Relaxed structures: R-3m KDyS2(0001) on Pmn21 Ag3PSe4(010)

4 cells of KDyS2(0001) on 1 of Ag3PSe4(010), with [1-100] along [001]; the film is strained by −0.8% and −2.1% in the plane and +1.1% along its normal. The learned potential PET-MAD placed the film on the substrate, for up to three pairs of terminations. DFT then relaxed up to 6 Å on each side of the interface, with the rest of the substrate held and the rest of the film rigid, and the same atoms of each slab alone.

The interface (24 Ag, 12 Dy, 12 K, 8 P, 24 S and 32 Se atoms), relaxed in r2SCAN+rVV10:
112
Lattice="6.8173 0 0 0 7.9721 0 0 0 64" pbc="T T F"
Se 3.828 1.784 7.055
Se 3.832 6.195 7.053
Se 0.912 7.962 8.044
P 3.138 0.003 8.198
Ag 6.082 2.116 8.199
Ag 6.08 5.837 8.187
Ag 3.67 3.989 8.558
Se 0.799 3.983 9.087
Se 4.055 0.003 10.257
Ag 6.797 0 10.528
Se 4.387 3.985 11.091
P 6.618 3.987 11.068
Ag 3.01 1.806 11.822
Ag 3.01 6.166 11.822
Se 0.468 2.17 12.15
Se 0.468 5.802 12.15
Se 3.877 1.816 14.358
Se 3.877 6.157 14.358
Ag 6.419 2.18 14.686
Ag 6.419 5.792 14.686
Se 0.975 0 15.435
P 3.195 0 15.478
Ag 3.405 3.986 15.804
Se 0.72 3.986 16.178
Se 4.129 0 17.496
Ag 6.814 0 17.871
Se 4.384 3.986 18.239
P 6.604 3.986 18.196
Ag 3.01 1.806 18.988
Ag 3.01 6.166 18.988
Se 0.468 2.17 19.316
Se 0.468 5.802 19.316
Se 3.877 1.816 21.524
Se 3.877 6.157 21.524
Ag 6.419 2.18 21.852
Ag 6.419 5.792 21.852
Se 0.975 0 22.601
P 3.195 0 22.644
Ag 3.405 3.986 22.97
Se 0.72 3.986 23.344
Se 4.129 0 24.662
Ag 6.814 0 25.037
Se 4.384 3.986 25.405
P 6.604 3.986 25.362
Ag 3.01 1.806 26.154
Ag 3.01 6.166 26.154
Se 0.468 2.17 26.482
Se 0.468 5.802 26.482
Se 3.877 1.816 28.69
Se 3.877 6.157 28.69
Ag 6.419 2.18 29.018
Ag 6.419 5.792 29.018
P 3.203 0 29.809
Se 0.947 0 29.889
Ag 3.361 3.986 30.201
Se 0.651 3.986 30.599
Se 4.184 7.968 31.821
Ag 2.497 1.911 32.401
Ag 2.498 6.047 32.395
Ag 0.183 0 32.506
Se 4.299 3.978 32.698
P 6.556 3.985 32.691
Se 0.438 2.239 33.922
Se 0.435 5.733 33.918
K 4.116 1.966 35.448
K 4.109 5.959 35.451
S 1.834 1.958 37.372
S 5.25 3.962 37.37
S 1.833 5.963 37.376
S 5.252 7.947 37.369
Dy 6.39 1.968 38.852
Dy 2.952 3.961 38.866
Dy 6.389 5.954 38.854
Dy 2.953 7.947 38.876
S 4.1 1.97 40.377
S 0.679 3.96 40.379
S 4.099 5.951 40.378
S 0.676 7.947 40.385
K 1.809 1.968 42.538
K 5.218 3.961 42.538
K 1.809 5.954 42.538
K 5.218 7.947 42.538
S 6.358 1.968 44.709
S 2.949 3.961 44.709
S 6.358 5.954 44.709
S 2.949 7.947 44.709
Dy 4.083 1.968 46.215
Dy 0.674 3.961 46.215
Dy 4.083 5.954 46.215
Dy 0.674 7.947 46.215
S 1.806 1.968 47.721
S 5.215 3.961 47.721
S 1.806 5.954 47.721
S 5.215 7.947 47.721
K 6.354 1.968 49.891
K 2.945 3.961 49.891
K 6.354 5.954 49.891
K 2.945 7.947 49.891
S 4.059 1.968 52.035
S 0.679 3.961 52.032
S 4.059 5.954 52.035
S 0.679 7.947 52.032
Dy 5.22 3.958 53.535
Dy 5.22 7.944 53.535
Dy 1.777 1.963 53.565
Dy 1.777 5.949 53.565
S 6.336 1.968 55.045
S 6.336 5.954 55.045
S 2.926 3.96 55.072
S 2.926 7.946 55.072
K 4.072 1.964 56.935
K 4.072 5.95 56.935

The strained slab of R-3m KDyS2(0001) alone (12 Dy, 12 K and 24 S atoms), relaxed in r2SCAN+rVV10:
48
Lattice="6.8173 0 0 0 7.9721 0 0 0 34.56" pbc="T T F"
K 4.117 1.966 6.59
K 4.116 5.954 6.59
S 1.847 1.967 8.434
S 5.264 3.96 8.415
S 1.847 5.954 8.434
S 5.264 7.946 8.416
Dy 6.41 1.967 9.922
Dy 2.959 3.96 9.944
Dy 6.41 5.953 9.922
Dy 2.959 7.946 9.944
S 4.12 1.968 11.437
S 0.688 3.961 11.44
S 4.12 5.954 11.437
S 0.688 7.947 11.44
K 1.825 1.968 13.601
K 5.234 3.961 13.601
K 1.825 5.954 13.601
K 5.234 7.947 13.601
S 6.374 1.969 15.772
S 2.965 3.962 15.772
S 6.374 5.955 15.772
S 2.965 7.948 15.772
Dy 4.099 1.968 17.278
Dy 0.69 3.961 17.278
Dy 4.099 5.954 17.278
Dy 0.69 7.947 17.278
S 1.822 1.968 18.785
S 5.231 3.961 18.785
S 1.822 5.954 18.785
S 5.231 7.947 18.785
K 6.37 1.968 20.954
K 2.962 3.961 20.954
K 6.37 5.954 20.954
K 2.962 7.947 20.954
S 4.075 1.969 23.098
S 0.695 3.962 23.095
S 4.075 5.955 23.098
S 0.695 7.948 23.095
Dy 1.793 1.963 24.628
Dy 5.236 3.958 24.599
Dy 1.793 5.949 24.628
Dy 5.236 7.944 24.599
S 6.352 1.968 26.108
S 2.942 3.96 26.135
S 6.352 5.955 26.108
S 2.942 7.946 26.135
K 4.088 1.965 27.998
K 4.088 5.951 27.998
